Relaxed crystal structures

AgSn2P3 (Cmc21), relaxed in HSE06+D3:
{"group": "Cmc2_1", "cell": {"a": 12.119, "b": 7.009, "c": 6.681}, "sites": [["Ag", "4a", 0, 0.3274, 0.5], ["Sn", "8b", 0.1627, 0.1688, -0.0148], ["P", "4a", 0, 0.3413, 0.8662], ["P", "8b", 0.166, 0.1687, 0.3632]]}

AgSi2P3 (Cmc21), relaxed in HSE06+D3:
{"group": "Cmc2_1", "cell": {"a": 11.188, "b": 6.508, "c": 6.167}, "sites": [["Ag", "4a", 0, 0.3224, 0.5], ["Si", "8b", 0.1655, 0.162, -0.0077], ["P", "4a", 0, 0.3117, 0.8939], ["P", "8b", 0.1805, 0.1564, 0.3596]]}

AgSi2As3 (Cmc21), relaxed in HSE06+D3:
{"group": "Cmc2_1", "cell": {"a": 11.71, "b": 6.798, "c": 6.435}, "sites": [["Ag", "4a", 0, 0.3275, 0.5], ["Si", "8b", 0.1661, 0.1594, -0.0108], ["As", "4a", 0, 0.3108, 0.8912], ["As", "8b", 0.1781, 0.1615, 0.3584]]}

AgGe2P3 (Cmc21), relaxed in HSE06+D3:
{"group": "Cmc2_1", "cell": {"a": 11.476, "b": 6.661, "c": 6.317}, "sites": [["Ag", "4a", 0, 0.3267, 0.5], ["Ge", "8b", 0.1651, 0.1623, -0.0093], ["P", "4a", 0, 0.319, 0.8852], ["P", "8b", 0.1748, 0.1628, 0.3624]]}

AgSi2SbAs2 (Cmc21), relaxed in HSE06+D3:
{"group": "Cmc2_1", "cell": {"a": 12.221, "b": 6.922, "c": 6.542}, "sites": [["Ag", "4a", 0, 0.3082, 0.5], ["Si", "8b", 0.1741, 0.1521, 0.0191], ["Sb", "4a", 0, 0.3106, 0.9073], ["As", "8b", 0.1805, 0.1624, 0.3844]]}

AgSi2P3 (Cmc21), relaxed in r2SCAN:
{"group": "Cmc2_1", "cell": {"a": 11.37, "b": 6.598, "c": 6.269}, "sites": [["Ag", "4a", 0, 0.3464, 0.5], ["P", "8b", 0.1683, 0.1554, -0.011], ["P", "4a", 0, 0.296, 0.889], ["Si", "8b", 0.17, 0.1728, 0.3625]]}

AgGe2P3 (Cmc21), relaxed in r2SCAN:
{"group": "Cmc2_1", "cell": {"a": 11.56, "b": 6.82, "c": 6.454}, "sites": [["Ag", "4a", 0, 0.3754, 0.5], ["P", "8b", 0.1646, 0.1514, -0.0336], ["P", "4a", 0, 0.2867, 0.8707], ["Ge", "8b", 0.1641, 0.1812, 0.3429]]}

AgGe2AsP2 (Cmc21), relaxed in HSE06+D3:
{"group": "Cmc2_1", "cell": {"a": 11.7, "b": 6.745, "c": 6.378}, "sites": [["Ag", "4a", 0, 0.3041, 0.5], ["Ge", "8b", 0.1689, 0.161, 0.0025], ["As", "4a", 0, 0.3257, 0.8948], ["P", "8b", 0.177, 0.1594, 0.3717]]}

AgSi2As3 (Cc), relaxed in HSE06+D3:
{"group": "Cc", "cell": {"a": 6.764, "b": 11.901, "c": 6.672, "beta": 108.08}, "sites": [["Ag", "4a", 0, 0.0747, 0], ["Si", "4a", -0.017, 0.4129, 0.0213], ["Si", "4a", 0.012, 0.7407, 0.0263], ["As", "4a", 0.1311, 0.1054, 0.3942], ["As", "4a", 0.1101, 0.4257, 0.3936], ["As", "4a", 0.1376, 0.7421, 0.403]]}

AgSi2As3 (Imm2), relaxed in HSE06+D3:
{"group": "Imm2", "cell": {"a": 11.697, "b": 3.8, "c": 5.751}, "sites": [["Ag", "2a", 0, 0, 0], ["Si", "4c", 0.3347, 0, 0.0035], ["As", "2b", 0, 0.5, 0.2944], ["As", "4c", 0.1772, 0, 0.7497]]}
